Relaxed structures: Fm-3m Rh(111) on P-3m1 CaCd2Sb2(0001)

3 cells of Rh(111) on 1 of CaCd2Sb2(0001), with [11-2] along [11-20]; the film is strained by +0.4% and +0.4% in the plane and +0.0% along its normal. The learned potential PET-MAD placed the film on the substrate, for up to three pairs of terminations. DFT then relaxed up to 6 Å on each side of the interface, with the rest of the substrate held and the rest of the film rigid, and the same atoms of each slab alone.

The interface (3 Ca, 6 Cd, 18 Rh and 6 Sb atoms), relaxed in r2SCAN+rVV10:
33
Lattice="4.6658 0 0 -2.3329 4.0407 0 0 0 46.08" pbc="T T F"
Cd 2.331 1.348 6.678
Sb -0.002 2.697 7.221
Ca 0.001 0 9.186
Sb 2.333 1.347 10.956
Cd 0 2.694 11.97
Cd 2.333 1.347 13.934
Sb 0 2.694 14.949
Ca 0 0 16.742
Sb 2.333 1.347 18.535
Cd 0 2.694 19.549
Cd 2.333 1.347 21.513
Sb 0.006 2.69 22.514
Ca 4.664 0 24.289
Sb 2.336 1.349 26.341
Cd 0.004 2.696 26.31
Rh 3.14 0.02 28.62
Rh 0.78 1.311 28.618
Rh 3.088 2.701 28.622
Rh 2.331 1.334 30.805
Rh 0 2.684 30.781
Rh 2.335 4.034 30.804
Rh 3.885 1.334 32.957
Rh 1.552 2.677 32.958
Rh -0.777 4.024 32.96
Rh 0.774 1.329 35.149
Rh 3.106 2.676 35.149
Rh 0.774 4.023 35.149
Rh 2.327 1.325 37.311
Rh -0.006 2.672 37.311
Rh 2.327 4.019 37.311
Rh 3.884 1.325 39.444
Rh 1.551 2.672 39.444
Rh -0.781 4.019 39.444

The slab of P-3m1 CaCd2Sb2(0001) alone (3 Ca, 6 Cd and 6 Sb atoms), relaxed in r2SCAN+rVV10:
15
Lattice="4.6658 0 0 -2.3329 4.0407 0 0 0 33.6" pbc="T T F"
Cd 2.331 1.348 6.745
Sb -0.002 2.697 7.287
Ca 0.001 0 9.252
Sb 2.333 1.347 11.022
Cd 0 2.694 12.037
Cd 2.333 1.347 14.001
Sb 0 2.694 15.015
Ca 0 0 16.808
Sb 2.333 1.347 18.601
Cd 0 2.694 19.616
Cd 2.333 1.347 21.579
Sb 0.005 2.689 22.581
Ca 2.331 4.038 24.373
Sb 2.324 1.344 26.311
Cd -0.005 2.689 26.861

The strained slab of Fm-3m Rh(111) alone (18 Rh atoms), relaxed in r2SCAN+rVV10:
18
Lattice="4.6658 0 0 -2.3329 4.0407 0 0 0 24" pbc="T T F"
Rh 0.783 1.337 6.606
Rh 3.113 2.683 6.606
Rh 0.782 4.03 6.606
Rh 2.334 1.335 8.739
Rh 0.002 2.683 8.738
Rh 2.334 4.03 8.739
Rh 3.889 1.338 10.899
Rh 1.557 2.685 10.9
Rh -0.776 4.031 10.901
Rh 0.78 1.337 13.099
Rh 3.113 2.684 13.099
Rh 0.78 4.031 13.099
Rh 2.333 1.333 15.261
Rh 0.001 2.68 15.261
Rh 2.333 4.027 15.261
Rh 3.891 1.333 17.394
Rh 1.558 2.68 17.394
Rh -0.775 4.027 17.394
